Relaxed structures: R-3m PdCoO2(0001) on Pnma Ru2Si(010)

11 cells of PdCoO2(0001) on 2 of Ru2Si(010), with [41-50] along [001]; the film is strained by +4.9% and −2.1% in the plane and −0.3% along its normal. The learned potential PET-MAD placed the film on the substrate, for up to three pairs of terminations. DFT then relaxed up to 6 Å on each side of the interface, with the rest of the substrate held and the rest of the film rigid, and the same atoms of each slab alone.

The interface (22 Co, 44 O, 22 Pd, 48 Ru and 24 Si atoms), relaxed in r2SCAN+rVV10:
160
Lattice="0 7.3835 0 -10.5207 0 0 0 0 35.84" pbc="T T F"
Si -9.49 0.624 7.006
Ru -6.964 0.62 6.99
Si -4.23 0.624 7.006
Ru -1.704 0.62 6.99
Ru -9.592 3.071 6.99
Si -6.861 3.068 7.007
Ru -4.332 3.071 6.99
Si -1.601 3.068 7.007
Ru -7.814 5.284 7.093
Ru -2.554 5.284 7.093
Ru -10.443 5.795 7.092
Ru -5.182 5.795 7.092
Ru -5.338 1.59 9.044
Ru -0.078 1.59 9.044
Ru -7.966 2.105 9.044
Ru -2.706 2.105 9.044
Ru -6.116 4.209 8.967
Ru -0.855 4.209 8.967
Si -8.957 4.337 8.962
Si -3.696 4.337 8.962
Si -6.328 6.739 8.962
Si -1.067 6.739 8.962
Ru -8.748 6.87 8.97
Ru -3.488 6.87 8.97
Ru -7.026 0.469 10.999
Ru -1.766 0.469 10.999
Si -9.445 0.735 10.989
Si -4.185 0.735 10.989
Si -6.815 2.959 10.989
Si -1.555 2.959 10.989
Ru -9.657 3.223 10.999
Ru -4.396 3.223 10.999
Ru -7.793 5.239 10.975
Ru -2.533 5.239 10.975
Ru -10.423 5.837 10.975
Ru -5.163 5.837 10.975
Ru -5.339 1.58 12.964
Ru -0.073 1.566 13.006
Ru -7.968 2.129 12.99
Ru -2.715 2.115 12.979
Ru -6.103 4.206 12.959
Ru -0.861 4.195 12.985
Si -8.94 4.411 12.992
Si -3.642 4.413 13.008
Si -6.293 6.673 12.98
Si -1.015 6.662 13.027
Ru -8.751 6.892 12.985
Ru -3.469 6.888 12.973
Si -4.149 0.739 14.914
Si -1.567 2.943 14.898
Si -6.805 3.026 14.909
Ru -6.98 0.498 14.995
Si -9.434 0.678 14.965
Ru -9.649 3.197 15.037
Ru -4.398 3.221 15.013
Ru -7.836 5.277 14.969
Ru -2.567 5.282 15.03
Ru -5.183 5.837 14.965
Ru -1.719 0.471 15.057
Ru -10.444 5.78 15.062
Ru -5.306 1.615 16.924
Ru -2.7 2.146 16.901
Ru -7.86 2.157 16.872
Ru -1.024 4.109 16.937
Ru -6.231 4.296 16.943
Ru -8.654 6.851 16.945
Ru -10.458 1.548 16.992
Si -3.807 4.446 16.979
Si -6.225 6.734 17.021
Ru -3.602 6.957 16.965
Si -9.067 4.31 17.109
Si -0.954 6.731 17.084
Pd -6.996 0.44 19.003
Pd -7.943 5.168 19.025
Pd -5.069 5.758 18.978
Pd -4.077 1.103 19.116
Pd -8.989 2.48 19.146
Pd -6.074 3.005 19.142
Pd -3.089 3.813 19.068
Pd -2.14 6.482 19.095
Pd -9.95 7.26 19.129
Pd -1.286 1.857 19.169
Pd -0.146 4.559 19.196
O -6.961 0.466 21.169
O -4.079 1.131 21.196
O -1.23 1.815 21.227
O -8.881 2.485 21.222
O -5.999 3.137 21.206
O -3.127 3.825 21.198
O -7.908 5.16 21.177
O -5.037 5.828 21.156
O -2.165 6.503 21.209
O -9.839 7.178 21.214
O -0.246 4.505 21.251
Co -5.359 0.036 22.122
Co -7.267 2.051 22.146
Co -4.397 2.729 22.144
Co -6.31 4.743 22.131
Co -3.447 5.412 22.139
Co -8.219 6.758 22.135
Co -2.491 0.714 22.155
Co -10.139 1.39 22.164
Co -1.535 3.405 22.165
Co -9.175 4.076 22.162
Co -0.574 6.091 22.17
O -0.893 0.302 23.102
O -8.536 0.96 23.092
O -5.669 1.626 23.086
O -2.807 2.309 23.096
O -10.45 2.984 23.105
O -7.57 3.652 23.092
O -4.716 4.323 23.085
O -1.853 4.999 23.101
O -9.484 5.673 23.098
O -6.622 6.335 23.077
O -3.766 7.003 23.086
Pd -0.892 0.286 25.082
Pd -8.543 0.957 25.082
Pd -5.674 1.629 25.082
Pd -2.805 2.3 25.082
Pd -10.456 2.971 25.082
Pd -7.587 3.642 25.082
Pd -4.717 4.314 25.082
Pd -1.848 4.985 25.082
Pd -9.5 5.656 25.082
Pd -6.63 6.327 25.082
Pd -3.761 6.998 25.082
O -0.896 0.278 27.049
O -8.548 0.949 27.049
O -5.678 1.62 27.049
O -2.809 2.291 27.049
O -10.46 2.962 27.049
O -7.591 3.634 27.049
O -4.722 4.305 27.049
O -1.853 4.976 27.049
O -9.504 5.647 27.049
O -6.635 6.319 27.049
O -3.765 6.99 27.049
Co -6.948 0.529 28.02
Co -4.079 1.201 28.02
Co -1.209 1.872 28.02
Co -8.861 2.543 28.02
Co -5.991 3.214 28.02
Co -3.122 3.885 28.02
Co -0.253 4.557 28.02
Co -7.904 5.228 28.02
Co -5.035 5.899 28.02
Co -2.166 6.57 28.02
Co -9.817 7.242 28.02
O -5.352 0.099 28.875
O -2.482 0.77 28.875
O -10.134 1.441 28.875
O -7.264 2.112 28.875
O -4.395 2.783 28.875
O -1.526 3.455 28.875
O -9.177 4.126 28.875
O -6.308 4.797 28.875
O -3.439 5.468 28.875
O -0.57 6.139 28.875
O -8.221 6.811 28.875

The strained slab of R-3m PdCoO2(0001) alone (22 Co, 44 O and 22 Pd atoms), relaxed in r2SCAN+rVV10:
88
Lattice="0 7.3835 0 -10.5207 0 0 0 0 23.04" pbc="T T F"
Pd -6.948 0.538 6.668
Pd -4.079 1.21 6.668
Pd -1.209 1.881 6.668
Pd -8.861 2.552 6.668
Pd -5.992 3.223 6.668
Pd -3.122 3.895 6.668
Pd -0.253 4.566 6.668
Pd -7.904 5.237 6.668
Pd -5.035 5.908 6.668
Pd -2.166 6.579 6.668
Pd -9.817 7.251 6.669
O -6.963 0.484 8.697
O -4.093 1.155 8.697
O -1.224 1.827 8.698
O -8.876 2.498 8.698
O -6.006 3.169 8.697
O -3.137 3.84 8.698
O -0.268 4.511 8.697
O -7.919 5.183 8.697
O -5.05 5.854 8.697
O -2.181 6.526 8.697
O -9.832 7.195 8.698
Co -5.364 0.063 9.642
Co -2.495 0.734 9.642
Co -10.146 1.405 9.641
Co -7.277 2.077 9.642
Co -4.408 2.748 9.642
Co -1.538 3.419 9.642
Co -9.19 4.091 9.642
Co -6.32 4.761 9.642
Co -3.451 5.433 9.642
Co -0.582 6.104 9.642
Co -8.232 6.776 9.642
O -0.896 0.314 10.589
O -8.547 0.986 10.589
O -5.678 1.656 10.589
O -2.809 2.329 10.589
O -10.46 2.999 10.589
O -7.59 3.67 10.589
O -4.721 4.341 10.589
O -1.853 5.013 10.589
O -9.504 5.685 10.589
O -6.634 6.355 10.589
O -3.765 7.026 10.589
Pd -0.899 0.306 12.584
Pd -8.551 0.977 12.584
Pd -5.681 1.648 12.584
Pd -2.812 2.32 12.584
Pd -10.463 2.991 12.584
Pd -7.594 3.662 12.584
Pd -4.725 4.333 12.584
Pd -1.856 5.005 12.584
Pd -9.507 5.676 12.584
Pd -6.638 6.347 12.584
Pd -3.769 7.018 12.584
O -0.904 0.297 14.551
O -8.555 0.968 14.551
O -5.686 1.639 14.551
O -2.817 2.311 14.551
O -10.468 2.982 14.551
O -7.599 3.653 14.551
O -4.729 4.324 14.551
O -1.86 4.996 14.551
O -9.511 5.667 14.551
O -6.642 6.338 14.551
O -3.773 7.009 14.551
Co -6.955 0.549 15.523
Co -4.086 1.22 15.523
Co -1.217 1.891 15.523
Co -8.868 2.563 15.523
Co -5.999 3.234 15.523
Co -3.13 3.905 15.523
Co -0.26 4.576 15.523
Co -7.912 5.248 15.523
Co -5.042 5.919 15.523
Co -2.173 6.59 15.523
Co -9.825 7.261 15.523
O -5.359 0.118 16.378
O -2.49 0.789 16.378
O -10.141 1.461 16.378
O -7.272 2.132 16.378
O -4.403 2.803 16.378
O -1.533 3.474 16.378
O -9.185 4.145 16.378
O -6.316 4.817 16.378
O -3.446 5.488 16.378
O -0.577 6.159 16.378
O -8.228 6.83 16.378
